Relaxed structures from a DFT study of As on Si's site next to a vacancy of C in SiC (P63mc); 4H polytype, on the hexagonal site of C and the hexagonal site of Si

They can include metastable forms, forms that only their symmetry keeps from distorting, and reference structures, such as a clean host or a free molecule. Many lattices were held, and may come from another functional. Learned potentials proposed many of the starting structures, and made any amorphous part.

A supercell with the defect (1 As, 79 C and 79 Si atoms, charge +2, net moment 1 μB), relaxed in HSE06:
159
Lattice="-6.1558 10.6622 0 7.6948 -2.6655 -10.0772 -12.3116 -5.3311 0" pbc="T T T"
Si -0.008 -5.327 -10.067
Si 1.547 -2.651 -10.069
Si 4.616 -2.655 -10.073
Si -6.17 -0.005 -10.074
Si -3.078 -0.012 -10.067
Si 0.016 -0.003 -10.069
Si -7.705 2.655 -10.074
Si 1.548 2.657 -10.071
Si 0.008 5.335 -10.066
Si 3.075 5.329 -10.076
Si -4.718 2.606 -9.998
Si -1.439 2.605 -9.997
Si -3.077 5.447 -9.997
C -6.156 -5.332 -8.191
C -3.076 -5.331 -8.191
C -7.696 -2.664 -8.191
C -4.617 -2.664 -8.191
C -1.538 -2.665 -8.189
C 1.539 -2.667 -8.186
C 4.617 -2.669 -8.189
C -9.233 0.001 -8.188
C -6.154 0.003 -8.189
C -3.077 0.001 -8.186
C -0.002 0.001 -8.187
C 3.076 0.001 -8.19
C -10.771 2.665 -8.19
C -7.691 2.666 -8.189
C -4.61 2.669 -8.161
C -1.543 2.669 -8.16
C 1.537 2.667 -8.187
C -6.154 5.332 -8.186
C -3.077 5.326 -8.16
C 0 5.331 -8.184
Si -4.617 -6.221 -7.568
Si -6.158 -3.554 -7.569
Si -3.078 -3.554 -7.567
Si -0.003 -3.551 -7.554
Si -7.698 -0.891 -7.557
Si -4.619 -0.891 -7.561
Si -1.539 -0.893 -7.554
Si 1.54 -0.887 -7.554
Si 4.615 -0.886 -7.565
Si -9.237 1.776 -7.557
Si 3.081 1.777 -7.558
Si -7.697 4.442 -7.561
Si 1.543 4.444 -7.552
Si 0.004 7.111 -7.555
Si -6.174 1.766 -7.541
Si -3.078 1.763 -7.535
Si 0.018 1.767 -7.539
Si -4.629 4.45 -7.535
Si -1.526 4.45 -7.534
Si -3.077 7.129 -7.54
C -7.701 -6.223 -5.67
C -9.235 -3.554 -5.663
C -6.159 -3.554 -5.671
C -3.077 -3.553 -5.67
C -10.774 -0.888 -5.661
C -7.695 -0.888 -5.663
C -4.618 -0.884 -5.667
C -1.54 -0.889 -5.661
C 1.537 -0.889 -5.663
C -12.313 1.777 -5.662
C -9.234 1.777 -5.663
C -6.157 1.777 -5.656
C -3.079 1.777 -5.654
C 0 1.776 -5.655
C -10.774 4.44 -5.671
C -7.691 4.44 -5.667
C -4.618 4.443 -5.654
C -1.539 4.443 -5.653
C -6.157 7.108 -5.661
C -3.079 7.108 -5.655
Si -6.158 -5.332 -5.082
Si -4.617 -2.664 -5.08
Si -9.233 5.331 -5.08
Si -10.77 -2.663 -5.037
Si -7.697 -2.664 -5.048
Si -1.538 -2.664 -5.045
Si -12.308 0.002 -5.034
Si -9.234 0 -5.04
Si -6.158 -0.002 -5.042
Si -3.077 -0.001 -5.039
Si 0 -0.002 -5.036
Si 3.075 0.001 -5.045
Si -10.772 2.664 -5.046
Si -7.697 2.665 -5.042
Si -4.617 2.666 -5.032
Si -1.537 2.666 -5.031
Si -6.157 5.333 -5.039
Si -3.077 5.332 -5.031
Si -4.619 7.999 -5.036
Si -1.537 7.998 -5.041
C -9.235 -5.334 -3.152
C -4.616 -2.627 -3.185
C -12.347 5.309 -3.186
C -9.199 5.311 -3.184
C -10.772 -2.667 -3.148
C -7.693 -2.667 -3.15
C -12.311 0 -3.147
C -9.233 -0.001 -3.149
C -6.155 0.001 -3.149
C -3.078 0 -3.148
C 0 -0.002 -3.148
C -13.853 2.664 -3.149
C -10.773 2.666 -3.149
C -7.693 2.664 -3.149
C -4.617 2.665 -3.146
C -1.539 2.664 -3.146
C -6.155 5.329 -3.148
C -3.078 5.33 -3.146
C -7.696 7.995 -3.149
C -4.618 7.996 -3.148
Si -10.774 -4.442 -2.523
Si -7.711 -4.439 -2.533
Si -12.31 -1.778 -2.519
Si -9.236 -1.776 -2.522
Si -6.167 -1.766 -2.533
Si -3.065 -1.766 -2.531
Si -13.849 0.886 -2.521
Si -10.772 0.884 -2.521
Si -7.696 0.887 -2.525
Si -4.615 0.891 -2.521
Si -1.535 0.889 -2.521
Si -12.315 3.537 -2.531
Si -9.229 3.537 -2.533
Si -15.392 3.552 -2.523
Si -6.152 3.553 -2.521
Si -3.075 3.554 -2.518
As -10.773 6.218 -2.48
Si -7.678 6.224 -2.53
Si -4.614 6.22 -2.52
Si -6.152 8.886 -2.52
C -10.764 -4.443 -0.626
C -12.31 -1.779 -0.624
C -9.228 -1.778 -0.624
C -6.151 -1.802 -0.631
C -13.847 0.896 -0.625
C -10.771 0.89 -0.623
C -7.697 0.886 -0.627
C -4.614 0.887 -0.624
C -1.536 0.88 -0.625
C -15.387 3.554 -0.625
C -12.291 3.571 -0.63
C -9.253 3.567 -0.631
C -6.157 3.555 -0.624
C -3.075 3.556 -0.623
C -13.824 6.227 -0.63
C -7.718 6.227 -0.628
C -4.623 6.222 -0.624
C -9.238 8.859 -0.629
C -6.157 8.883 -0.623
Si -10.773 -2.666 -0.003
Si -12.312 -0.004 -0.003
Si -9.237 -0.003 0.001
Si -4.612 2.669 0
Si -1.539 2.664 -0.003
Si -3.08 5.331 -0.001
Si -6.153 10.659 -0.001
